Relaxed structures from a DFT study of these cases:
- (1-ethyl-1,4-cyclohexadiene)(ethylbenzene)ruthenium adsorbed on a full inhibitor layer of acetylacetone (enol) (bound by Hacac + NH2* → C5H7O2* + NH3; 3.4 per nm²) on amorphous Si3N4 with 4.3 NH2 and 4.3 NH per nm²
- the reaction [C5H7O2]* + Ru(PhEt)(Et-chd) → [C5H7O2]Ru(PhEt)* + Et-chd (Ru(PhEt)(Et-chd) = (1-ethyl-1,4-cyclohexadiene)(ethylbenzene)ruthenium) at a full inhibitor layer of acetylacetone (enol) (bound by Hacac + NH2* → C5H7O2* + NH3; 3.4 per nm²) on amorphous Si3N4 with 4.3 NH2 and 4.3 NH per nm²
- the reaction Ru(PhEt)(Et-chd) → Ru(PhEt)* + Et-chd (Ru(PhEt)(Et-chd) = (1-ethyl-1,4-cyclohexadiene)(ethylbenzene)ruthenium) at a full inhibitor layer of acetylacetone (enol) (bound by Hacac + NH2* → C5H7O2* + NH3; 3.4 per nm²) on amorphous Si3N4 with 4.3 NH2 and 4.3 NH per nm²
- the reaction N-H* + Ru(PhEt)(Et-chd) → N-Ru(Et-chd)(PhEt·H)* (Ru(PhEt)(Et-chd) = (1-ethyl-1,4-cyclohexadiene)(ethylbenzene)ruthenium) at a full inhibitor layer of acetylacetone (enol) (bound by Hacac + NH2* → C5H7O2* + NH3; 3.4 per nm²) on amorphous Si3N4 with 4.3 NH2 and 4.3 NH per nm²
- (1-ethyl-1,4-cyclohexadiene)(ethylbenzene)ruthenium adsorbed on a full inhibitor layer of acetylacetone (enol) (bound by Hacac + NH2* → C5H7O2* + NH3; 3.4 per nm²), less one molecule per cell, on amorphous Si3N4 with 4.3 NH2 and 4.3 NH per nm²
- the reaction Ru(PhEt)(Et-chd) → Ru(PhEt)* + Et-chd (Ru(PhEt)(Et-chd) = (1-ethyl-1,4-cyclohexadiene)(ethylbenzene)ruthenium) at a full inhibitor layer of acetylacetone (enol) (bound by Hacac + NH2* → C5H7O2* + NH3; 3.4 per nm²), less one molecule per cell, on amorphous Si3N4 with 4.3 NH2 and 4.3 NH per nm²
- the reaction N-H* + Ru(PhEt)(Et-chd) → N-Ru(Et-chd)(PhEt·H)* (Ru(PhEt)(Et-chd) = (1-ethyl-1,4-cyclohexadiene)(ethylbenzene)ruthenium) at a full inhibitor layer of acetylacetone (enol) (bound by Hacac + NH2* → C5H7O2* + NH3; 3.4 per nm²), less one molecule per cell, on amorphous Si3N4 with 4.3 NH2 and 4.3 NH per nm²
- the reaction [C5H7O2]* + Ru(PhEt)(Et-chd) → [C5H7O2]Ru(PhEt)* + Et-chd (Ru(PhEt)(Et-chd) = (1-ethyl-1,4-cyclohexadiene)(ethylbenzene)ruthenium) at a full inhibitor layer of acetylacetone (enol) (bound by Hacac + NH2* → C5H7O2* + NH3; 3.4 per nm²), less one molecule per cell, on amorphous Si3N4 with 4.3 NH2 and 4.3 NH per nm²

They can include metastable forms and reference structures, such as a clean host or a free molecule. Learned potentials proposed many of the starting structures, and made any amorphous part.

A slab (C15H43N43O6Si31), relaxed in r2SCAN+rVV10 with the first 39 atoms held:
138
Lattice="10.7284 0 0 0.5929 10.8538 0 0 0 27.5" pbc="T T F"
H 2.188 4.547 6
H 5.754 2.33 6.18
H 10.494 4.261 6.169
H 3.997 7.335 6.398
H 6.981 8.052 6.417
H 3.483 2.948 6.589
H 6.258 10.457 6.727
H 5.228 4.859 6.786
Si 1.007 4.577 6.898
H 1.956 8.568 7.009
H 10.335 1.802 7.178
N 3.734 6.919 7.282
Si 5.192 1.868 7.478
N 3.711 2.662 7.536
N 8.811 6.255 7.483
H 2.967 10.382 7.474
N 5.474 0.144 7.553
H 8.732 0.884 7.605
H 11.187 8.916 7.608
N 0.959 6.191 7.706
Si 7.428 7.49 7.714
N 8.138 0.096 7.828
Si 4.791 5.75 7.882
Si 2.231 7.385 7.867
N 10.335 8.554 8.019
N 1.193 3.546 8.275
Si 10.277 6.88 8.401
N 3.258 10.443 8.433
Si 10.619 2.415 8.501
N 6.178 6.616 8.522
Si 6.697 0.455 8.707
N 6.376 2.136 8.839
Si 2.889 3.427 8.774
Si 9.291 9.658 8.783
Si 8.696 4.95 8.914
N 7.897 8.588 8.904
N 9.094 3.269 8.985
N 3.942 4.813 9.137
N 2.371 7.853 9.543
N 0.548 1.138 9.549
Si 2.267 0.796 9.614
Si 3.491 9.26 9.63
Si 7.499 3.025 9.842
N 9.781 5.976 9.792
N 7.274 4.739 9.893
N 3.068 2.27 10.008
N 4.985 8.625 10.005
Si 6.643 8.921 10.039
Si 6.425 6.196 10.216
N 7.106 10.533 10.337
N 9.651 10.54 10.3
Si 3.935 5.09 10.829
N 3.431 10.561 10.803
Si 10.535 0.265 10.881
Si 1.969 7.076 11.105
N 7.042 7.586 11.099
N 2.315 5.346 11.313
N 5.016 6.285 11.251
N 7.792 2.452 11.456
Si 10.018 5.765 11.451
Si 8.436 10.358 11.5
Si 3.661 2.45 11.628
N 4.645 3.788 11.606
Si 4.719 7.949 11.626
N 0.978 9.683 11.598
N 0.385 7.056 11.743
N 10.501 4.122 11.798
N 3.046 7.998 12.14
N 4.739 1.267 12.237
N 10.498 1.362 12.246
Si 9.427 2.768 12.291
Si 1.417 4.241 12.332
N 8.982 8.874 12.318
Si 4.382 10.707 12.257
Si 10.65 8.579 12.412
H 5.131 3.983 12.48
N 8.708 6.031 12.544
Si 7.954 7.536 12.515
Si 6.462 1.755 12.552
N 2.214 2.719 12.6
N 5.266 9.282 12.593
Si 2.145 9.365 12.841
N 7.394 0.374 12.897
Si 1.267 1.381 13.197
N 2.94 10.841 13.305
H 8.925 5.636 13.456
H 5.797 9.291 13.458
H 7.781 10.649 13.706
N 6.211 2.863 13.835
H 3.606 6.176 13.776
N 9.063 3.103 13.937
O 1.186 4.916 13.854
N 0.869 8.798 13.862
O 7.16 7.82 13.95
H 6.29 5.332 14.125
H 7.087 3.235 14.199
H 9.657 3.795 14.386
H 3.783 4.524 14.375
H 9.024 2.278 14.523
H 5.617 2.509 14.574
C 3.384 5.513 14.618
H 0.964 8.112 14.599
O 0.739 1.623 14.754
C 1.914 5.454 14.818
H 9.599 0.034 14.878
C 6.587 7.243 15
C 6.639 5.767 15.064
H 7.676 5.449 15.212
O 6.343 10.208 15.157
H 3.414 1.728 15.254
O 9.773 5.602 15.388
H 3.878 5.902 15.505
C 1.42 1.351 15.889
H 2.565 3.136 15.908
H 6.039 5.381 15.886
C 9.897 10.84 15.925
C 2.721 2.063 16.035
C 1.319 5.929 15.95
C 6.005 8.001 15.973
C 5.938 9.444 16.039
H 9.125 10.082 16.055
H 8.9 0.963 16.21
C 10.625 5.936 16.22
H 1.972 6.328 16.717
C 0.946 0.502 16.824
H 5.582 7.456 16.807
C 11.069 10.517 16.812
H 3.167 1.876 17.009
H 4.204 10.091 17.068
C 5.279 10.02 17.267
H 5.067 0.169 17.448
C 10.204 6.411 17.581
H 10.356 7.495 17.644
O 11.017 9.568 17.589
H 1.571 0.342 17.695
H 9.152 6.185 17.742
H 5.413 9.395 18.149
H 10.815 5.959 18.365

A slab (C23H53N43O6RuSi31), relaxed in r2SCAN+rVV10 with the first 39 atoms held:
157
Lattice="10.7284 0 0 0.5929 10.8538 0 0 0 32.5" pbc="T T F"
H 2.188 4.547 6
H 5.754 2.33 6.18
H 10.494 4.261 6.169
H 3.997 7.335 6.398
H 6.981 8.052 6.418
H 3.483 2.948 6.589
H 6.258 10.457 6.727
H 5.228 4.859 6.786
Si 1.007 4.577 6.898
H 1.956 8.568 7.009
H 10.335 1.802 7.179
N 3.734 6.919 7.282
Si 5.192 1.868 7.478
N 3.711 2.662 7.536
N 8.811 6.255 7.483
H 2.967 10.382 7.474
N 5.474 0.144 7.553
H 8.732 0.884 7.606
H 11.187 8.916 7.608
N 0.959 6.191 7.706
Si 7.428 7.49 7.714
N 8.138 0.096 7.828
Si 4.791 5.75 7.882
Si 2.231 7.385 7.867
N 10.335 8.554 8.019
N 1.193 3.546 8.275
Si 10.277 6.88 8.401
N 3.258 10.443 8.433
Si 10.619 2.415 8.501
N 6.178 6.616 8.522
Si 6.697 0.455 8.707
N 6.376 2.136 8.839
Si 2.889 3.427 8.774
Si 9.291 9.658 8.783
Si 8.696 4.95 8.914
N 7.897 8.588 8.904
N 9.094 3.269 8.985
N 3.942 4.813 9.137
N 2.371 7.853 9.543
Si 2.252 0.794 9.612
N 0.531 1.133 9.564
Si 3.489 9.263 9.634
Si 7.506 3.032 9.837
N 9.794 5.956 9.797
N 7.271 4.739 9.886
N 3.062 2.266 10.001
N 4.989 8.636 10.005
Si 6.648 8.917 10.045
Si 6.426 6.2 10.214
N 9.648 10.497 10.332
N 7.108 10.533 10.353
Si 3.91 5.115 10.807
N 3.428 10.571 10.798
Si 10.525 0.259 10.914
Si 1.949 7.086 11.108
N 7.066 7.577 11.084
N 5.01 6.293 11.237
N 2.292 5.351 11.297
N 7.808 2.488 11.466
Si 10.008 5.766 11.47
Si 8.423 10.328 11.537
Si 3.652 2.451 11.615
N 4.637 3.796 11.558
Si 4.696 7.959 11.619
N 11.087 7.07 11.738
N 0.967 9.696 11.674
N 10.498 4.141 11.897
N 3.035 7.995 12.129
N 4.746 1.282 12.237
Si 4.392 10.702 12.244
N 10.495 1.377 12.27
Si 9.425 2.767 12.353
H 5.029 4.116 12.426
Si 1.438 4.26 12.379
N 8.949 8.866 12.426
Si 6.471 1.777 12.515
N 8.682 6.023 12.547
Si 10.642 8.571 12.467
N 2.225 2.717 12.602
Si 7.889 7.523 12.554
N 5.298 9.284 12.58
N 7.391 0.41 12.901
Si 2.161 9.337 12.9
Si 1.291 1.368 13.208
N 2.964 10.832 13.304
H 8.773 5.531 13.428
H 6.598 3.921 13.48
H 3.861 6.036 13.573
H 5.232 9.042 13.578
N 6.262 3.001 13.759
H 7.939 10.79 13.793
O 1.357 4.951 13.898
O 6.889 7.538 13.894
N 0.897 8.726 13.897
N 9.089 3.016 14.086
H 5.302 3.074 14.073
H 3.917 4.328 14.056
C 3.686 5.341 14.394
H 9.471 2.187 14.547
H 9.663 3.779 14.458
H 1.023 8.046 14.634
H 10.263 10.763 14.583
O 0.745 1.585 14.752
C 2.261 5.347 14.8
H 9.305 7.858 14.947
O 4.226 8.329 14.912
H 4.345 5.606 15.217
C 7.181 7.702 15.204
H 3.39 1.721 15.399
Ru 7.322 2.873 15.61
H 8.739 6.311 15.573
C 8.571 7.391 15.609
C 9.927 10.672 15.613
H 9.107 9.958 15.671
H 8.927 0.802 15.906
C 1.392 1.176 15.883
O 10.351 5.071 15.992
C 4.826 8.282 15.998
H 2.421 3.004 16.139
C 1.89 5.71 16.054
C 6.241 8.044 16.136
C 2.634 1.931 16.169
H 4.596 3.518 16.406
C 11.029 10.234 16.518
C 0.563 5.579 16.609
H 8.794 7.731 16.619
C 0.913 0.19 16.665
H 2.676 6.068 16.705
C 5.594 3.351 16.796
H 5.306 1.188 16.947
H 6.08 5.486 16.909
C 6.432 4.469 17.046
H 3.048 1.675 17.142
C 5.998 2.01 17.084
H 6.625 8.097 17.149
H 2.99 8.547 17.079
O 10.906 9.22 17.216
C 4.059 8.494 17.281
C 7.761 4.196 17.395
C 7.31 1.775 17.549
H 8.479 5.001 17.471
H 2.103 10.789 17.533
C 8.215 2.862 17.65
H 10.311 3.246 17.597
H 4.378 9.432 17.747
H 7.644 0.773 17.802
H 9.889 1.592 18.006
C 0.405 6.074 18.024
H 4.269 7.703 18.005
H 0.593 7.151 18.053
C 9.606 2.635 18.165
H 10.133 5.873 18.399
H 1.138 5.592 18.676
C 9.709 2.961 19.656
H 9.433 3.999 19.851
H 10.726 2.805 20.022
H 9.038 2.326 20.238

A slab (C23H53N43O6RuSi31), relaxed in r2SCAN+rVV10 with the first 39 atoms held:
157
Lattice="10.7284 0 0 0.5929 10.8538 0 0 0 32.5" pbc="T T F"
H 2.188 4.547 6
H 5.754 2.33 6.18
H 10.494 4.261 6.169
H 3.997 7.335 6.398
H 6.981 8.052 6.418
H 3.483 2.948 6.589
H 6.258 10.457 6.727
H 5.228 4.859 6.786
Si 1.007 4.577 6.898
H 1.956 8.568 7.009
H 10.335 1.802 7.179
N 3.734 6.919 7.282
Si 5.192 1.868 7.478
N 3.711 2.662 7.536
N 8.811 6.255 7.483
H 2.967 10.382 7.474
N 5.474 0.144 7.553
H 8.732 0.884 7.606
H 11.187 8.916 7.608
N 0.959 6.191 7.706
Si 7.428 7.49 7.714
N 8.138 0.096 7.828
Si 4.791 5.75 7.882
Si 2.231 7.385 7.867
N 10.335 8.554 8.019
N 1.193 3.546 8.275
Si 10.277 6.88 8.401
N 3.258 10.443 8.433
Si 10.619 2.415 8.501
N 6.178 6.616 8.522
Si 6.697 0.455 8.707
N 6.376 2.136 8.839
Si 2.889 3.427 8.774
Si 9.291 9.658 8.783
Si 8.696 4.95 8.914
N 7.897 8.588 8.904
N 9.094 3.269 8.985
N 3.942 4.813 9.137
N 2.371 7.853 9.543
Si 2.252 0.794 9.611
N 0.531 1.135 9.568
Si 3.489 9.263 9.635
Si 7.506 3.034 9.831
N 9.795 5.955 9.795
N 7.271 4.739 9.887
N 3.063 2.267 10
N 4.99 8.637 10.004
Si 6.648 8.915 10.046
Si 6.425 6.202 10.215
N 9.651 10.498 10.333
N 7.11 10.533 10.354
Si 3.906 5.119 10.807
N 3.426 10.572 10.797
Si 10.527 0.258 10.919
Si 1.948 7.089 11.11
N 7.069 7.576 11.083
N 5.008 6.296 11.236
N 2.289 5.352 11.3
N 7.803 2.483 11.462
Si 10.007 5.772 11.469
Si 8.428 10.324 11.536
Si 3.642 2.453 11.615
N 4.631 3.8 11.569
Si 4.699 7.963 11.624
N 11.086 7.075 11.739
N 0.967 9.702 11.691
N 10.491 4.14 11.894
N 3.034 7.999 12.126
N 4.74 1.282 12.229
Si 4.388 10.694 12.243
N 10.485 1.382 12.273
Si 9.42 2.773 12.345
Si 1.432 4.264 12.386
N 8.947 8.869 12.427
Si 6.459 1.76 12.48
H 4.966 4.146 12.452
N 8.682 6.024 12.547
Si 10.641 8.572 12.474
N 2.22 2.716 12.604
Si 7.879 7.524 12.564
N 5.295 9.284 12.59
N 7.391 0.413 12.908
Si 2.166 9.331 12.921
Si 1.287 1.365 13.202
N 2.962 10.838 13.305
H 6.584 3.899 13.432
H 8.83 5.583 13.448
H 3.813 6.172 13.643
H 5.153 9.018 13.591
N 6.263 2.984 13.749
H 7.827 10.713 13.74
O 1.332 4.936 13.899
O 6.886 7.523 13.883
N 0.894 8.722 13.909
H 5.294 3.064 14.038
H 3.934 4.439 14.041
N 9.086 3.011 14.1
C 3.648 5.425 14.422
H 9.562 2.216 14.534
H 9.63 3.807 14.462
H 1.021 8.03 14.637
H 10.227 10.678 14.611
O 0.726 1.572 14.748
C 2.222 5.364 14.814
O 4.214 8.406 14.852
H 9.305 7.894 15.013
C 7.169 7.717 15.21
H 4.282 5.689 15.265
H 3.364 1.745 15.37
H 8.751 6.313 15.544
Ru 7.331 2.9 15.569
C 8.55 7.389 15.626
C 9.922 10.677 15.655
H 9.071 10.009 15.787
H 9.012 0.841 15.905
C 1.382 1.188 15.881
O 10.294 5.004 15.999
C 4.802 8.311 15.969
C 2.619 1.96 16.147
H 2.394 3.031 16.105
C 1.815 5.727 16.061
C 6.191 8.038 16.128
H 4.595 3.533 16.342
C 11.044 10.239 16.547
C 0.5 5.556 16.61
C 0.922 0.208 16.679
C 5.582 3.35 16.75
H 6.137 5.463 16.749
H 2.58 6.124 16.717
H 8.746 7.681 16.657
H 5.296 1.189 16.877
C 5.979 2.014 17.04
C 6.452 4.447 16.964
H 2.934 8.461 17.012
H 3.042 1.715 17.12
H 6.556 8.074 17.149
C 3.999 8.55 17.227
O 10.937 9.226 17.238
C 7.771 4.17 17.358
H 8.5 4.965 17.402
C 7.284 1.771 17.517
H 2.122 10.817 17.542
C 8.203 2.841 17.645
H 10.298 3.203 17.622
H 4.175 9.567 17.597
H 7.605 0.759 17.736
H 9.855 1.556 18.047
C 11.052 6.046 18.029
H 4.275 7.867 18.033
H 0.594 7.101 18.102
C 9.581 2.603 18.186
H 10.025 5.919 18.363
H 0.98 5.486 18.702
C 9.656 2.951 19.674
H 9.397 3.997 19.846
H 10.662 2.782 20.061
H 8.962 2.336 20.252

A slab (C15H43N43O6Si31), relaxed in r2SCAN+rVV10 with the first 39 atoms held:
138
Lattice="10.7284 0 0 0.5929 10.8538 0 0 0 27.5" pbc="T T F"
H 2.188 4.547 6
H 5.754 2.33 6.18
H 10.494 4.261 6.169
H 3.997 7.335 6.398
H 6.981 8.052 6.417
H 3.483 2.948 6.589
H 6.258 10.457 6.727
H 5.228 4.859 6.786
Si 1.007 4.577 6.898
H 1.956 8.568 7.009
H 10.335 1.802 7.178
N 3.734 6.919 7.282
Si 5.192 1.868 7.478
N 3.711 2.662 7.536
N 8.811 6.255 7.483
H 2.967 10.382 7.474
N 5.474 0.144 7.553
H 8.732 0.884 7.605
H 11.187 8.916 7.608
N 0.959 6.191 7.706
Si 7.428 7.49 7.714
N 8.138 0.096 7.828
Si 4.791 5.75 7.882
Si 2.231 7.385 7.867
N 10.335 8.554 8.019
N 1.193 3.546 8.275
Si 10.277 6.88 8.401
N 3.258 10.443 8.433
Si 10.619 2.415 8.501
N 6.178 6.616 8.522
Si 6.697 0.455 8.707
N 6.376 2.136 8.839
Si 2.889 3.427 8.774
Si 9.291 9.658 8.783
Si 8.696 4.95 8.914
N 7.897 8.588 8.904
N 9.094 3.269 8.985
N 3.942 4.813 9.137
N 2.371 7.853 9.543
Si 2.257 0.797 9.61
N 0.536 1.132 9.556
Si 3.485 9.263 9.632
Si 7.501 3.026 9.841
N 9.794 5.966 9.79
N 7.275 4.738 9.894
N 3.065 2.266 10.002
N 4.986 8.641 10.011
Si 6.645 8.918 10.039
Si 6.426 6.198 10.215
N 7.106 10.53 10.346
N 9.652 10.51 10.321
Si 3.932 5.097 10.825
N 3.423 10.567 10.799
Si 10.535 0.257 10.901
Si 1.961 7.077 11.109
N 7.053 7.585 11.087
N 5.013 6.294 11.239
N 2.312 5.347 11.315
N 7.802 2.45 11.454
Si 10.022 5.76 11.456
Si 8.427 10.34 11.516
Si 3.666 2.449 11.617
N 4.651 3.787 11.58
Si 4.7 7.954 11.621
N 0.972 9.683 11.638
N 11.102 7.062 11.743
N 10.517 4.123 11.811
N 3.036 7.993 12.141
N 4.747 1.268 12.235
Si 4.39 10.698 12.241
N 10.507 1.363 12.263
Si 9.444 2.77 12.296
H 5.155 3.993 12.44
Si 1.431 4.24 12.351
Si 10.645 8.572 12.442
N 8.957 8.864 12.387
Si 6.465 1.775 12.544
N 8.718 6.034 12.539
Si 7.915 7.516 12.53
N 2.228 2.712 12.593
N 5.29 9.277 12.599
N 7.4 0.393 12.906
Si 2.153 9.349 12.875
Si 1.288 1.374 13.206
H 8.564 5.332 13.255
N 2.959 10.83 13.302
H 5.22 9.031 13.593
H 7.82 10.663 13.713
N 6.214 2.907 13.803
H 3.705 6.082 13.758
N 9.053 3.182 13.913
O 1.241 4.882 13.896
O 6.957 7.566 13.914
N 0.872 8.781 13.891
H 3.846 4.349 14.091
H 7.027 3.39 14.169
H 9.736 3.731 14.438
H 8.772 2.405 14.497
H 5.517 2.704 14.504
C 3.532 5.308 14.509
H 0.995 8.099 14.629
O 0.81 1.621 14.779
H 9.478 0.099 14.915
C 2.089 5.237 14.859
O 4.325 8.268 14.998
H 9.303 8.457 14.987
H 3.48 1.631 15.112
H 9.149 6.712 15.206
C 7.302 7.772 15.192
H 4.142 5.532 15.381
C 8.748 7.679 15.519
C 1.53 1.218 15.856
C 9.329 0.202 15.992
C 2.873 1.849 15.997
O 10.114 4.81 16.028
H 2.756 2.935 16.064
C 1.648 5.521 16.114
C 4.947 8.2 16.06
H 9.248 1.269 16.212
C 6.383 8.039 16.165
H 9.013 10.537 16.294
C 0.303 5.365 16.632
H 8.935 7.815 16.581
C 1.053 0.318 16.74
C 11.095 10.468 16.733
H 2.396 5.884 16.808
H 3.39 1.487 16.883
H 6.795 8.118 17.163
H 3.138 8.449 17.188
C 4.199 8.288 17.369
O 10.969 9.434 17.384
H 1.718 0.02 17.541
H 4.346 7.372 17.949
C 10.804 5.931 18.012
H 10.977 7.012 18.003
H 4.598 9.102 17.98
H 9.787 5.721 18.337
H 0.785 5.5 18.724

A slab (C31H65N43O6RuSi31), relaxed in r2SCAN+rVV10 with the first 39 atoms held:
177
Lattice="10.7284 0 0 0.5929 10.8538 0 0 0 32.5" pbc="T T F"
H 2.188 4.547 6
H 5.754 2.33 6.18
H 10.494 4.261 6.169
H 3.997 7.335 6.398
H 6.981 8.052 6.418
H 3.483 2.948 6.589
H 6.258 10.457 6.727
H 5.228 4.859 6.786
Si 1.007 4.577 6.898
H 1.956 8.568 7.009
H 10.335 1.802 7.179
N 3.734 6.919 7.282
Si 5.192 1.868 7.478
N 3.711 2.662 7.536
N 8.811 6.255 7.483
H 2.967 10.382 7.474
N 5.474 0.144 7.553
H 8.732 0.884 7.606
H 11.187 8.916 7.608
N 0.959 6.191 7.706
Si 7.428 7.49 7.714
N 8.138 0.096 7.828
Si 4.791 5.75 7.882
Si 2.231 7.385 7.867
N 10.335 8.554 8.019
N 1.193 3.546 8.275
Si 10.277 6.88 8.401
N 3.258 10.443 8.433
Si 10.619 2.415 8.501
N 6.178 6.616 8.522
Si 6.697 0.455 8.707
N 6.376 2.136 8.839
Si 2.889 3.427 8.774
Si 9.291 9.658 8.783
Si 8.696 4.95 8.914
N 7.897 8.588 8.904
N 9.094 3.269 8.985
N 3.942 4.813 9.137
N 2.371 7.853 9.543
Si 2.258 0.797 9.62
N 0.536 1.157 9.588
Si 3.485 9.263 9.632
N 9.797 5.957 9.784
Si 7.504 3.021 9.857
N 7.275 4.736 9.895
N 3.065 2.272 10.006
N 4.989 8.64 10.005
Si 6.647 8.917 10.037
Si 6.424 6.193 10.214
N 7.102 10.528 10.336
N 9.645 10.546 10.321
Si 3.934 5.087 10.827
N 3.422 10.559 10.799
Si 10.52 0.293 10.927
Si 1.963 7.069 11.089
N 7.051 7.579 11.088
N 5.009 6.292 11.233
N 2.306 5.337 11.301
Si 10.029 5.752 11.441
N 7.805 2.459 11.482
Si 8.416 10.366 11.509
Si 3.667 2.441 11.624
N 4.646 3.788 11.612
Si 4.707 7.954 11.609
N 0.966 9.704 11.615
N 11.104 7.062 11.717
N 10.502 4.112 11.839
N 3.034 8.005 12.107
N 4.737 1.249 12.198
Si 4.395 10.687 12.241
N 10.492 1.368 12.347
Si 9.404 2.756 12.329
Si 1.428 4.23 12.341
Si 10.641 8.579 12.4
N 8.958 8.88 12.363
H 5.178 4.005 12.454
N 8.71 6.036 12.51
Si 7.923 7.533 12.523
Si 6.433 1.788 12.625
N 2.218 2.705 12.598
N 5.289 9.258 12.608
Si 2.148 9.356 12.839
N 7.376 0.388 12.905
Si 1.312 1.362 13.258
N 2.966 10.812 13.302
H 8.855 5.567 13.391
H 3.502 6.406 13.43
H 5.254 9.034 13.613
H 7.734 10.621 13.669
N 0.876 8.747 13.842
H 8.161 3.876 13.86
O 1.248 4.919 13.877
O 7.028 7.579 13.947
N 6.205 2.798 13.957
N 8.901 3.181 13.977
H 3.927 4.806 14.046
H 5.231 2.744 14.234
C 3.466 5.763 14.304
H 9.658 3.587 14.538
H 1.014 8.021 14.534
C 2.068 5.535 14.722
O 0.905 1.536 14.86
H 2.602 3.409 15.045
H 9.522 7.913 14.953
H 4.034 6.236 15.095
H 9.113 6.213 15.206
C 7.435 7.57 15.227
O 4.575 8.542 15.237
H 8.596 9.914 15.18
H 3.696 2.052 15.261
H 9.791 0.732 15.377
H 5.771 5.103 15.425
Ru 7.563 2.197 15.522
C 8.86 7.232 15.496
C 2.873 2.614 15.721
H 5.751 0.083 15.827
H 7.969 4.567 15.805
H 0.735 9.931 15.802
C 1.733 1.684 15.934
C 1.653 5.878 15.976
C 8.971 0.757 16.075
H 5.245 3.609 16.089
C 8.565 10.484 16.109
O 10.43 4.556 16.154
C 6.683 0.415 16.287
C 5.846 4.491 16.328
C 6.611 7.875 16.266
C 5.249 8.354 16.256
C 7.306 4.078 16.525
H 2.361 6.447 16.563
H 9.076 7.324 16.558
H 2.073 9.157 16.584
H 3.227 3.029 16.661
C 0.515 5.329 16.665
C 1.115 9.649 16.778
H 8.737 9.769 16.93
C 1.578 1.093 17.137
C 8.94 1.669 17.136
H 7.066 7.781 17.243
H 9.777 2.334 17.312
H 11.164 8.952 17.271
C 6.644 1.299 17.378
H 4.524 1.41 17.362
H 4.122 5.406 17.362
C 5.175 5.161 17.48
C 4.638 8.67 17.6
H 4.306 9.711 17.597
H 3.748 8.054 17.748
C 1.369 10.83 17.664
H 2.214 1.513 17.91
C 7.85 4.372 17.85
C 5.347 1.675 18.03
H 8.894 4.131 17.998
C 0.403 5.673 18.135
C 7.916 1.387 18.201
H 5.29 2.751 18.216
H 10.109 5.98 18.358
H 1.096 6.453 18.446
H 5.32 8.502 18.431
C 5.792 5.383 18.647
H 0.596 4.77 18.722
H 8.125 0.466 18.771
C 7.177 4.994 18.846
H 7.846 2.201 18.921
O 1.077 10.807 18.85
H 5.877 10.726 19.257
C 5.164 0.952 19.369
H 5.257 5.843 19.473
H 8.577 7.305 19.574
H 4.17 1.14 19.78
H 5.898 1.29 20.102
H 8.809 4.872 20.212
C 7.825 5.345 20.154
H 6.983 7.348 20.325
C 7.958 6.857 20.356
H 7.229 4.931 20.977
H 8.415 7.091 21.319
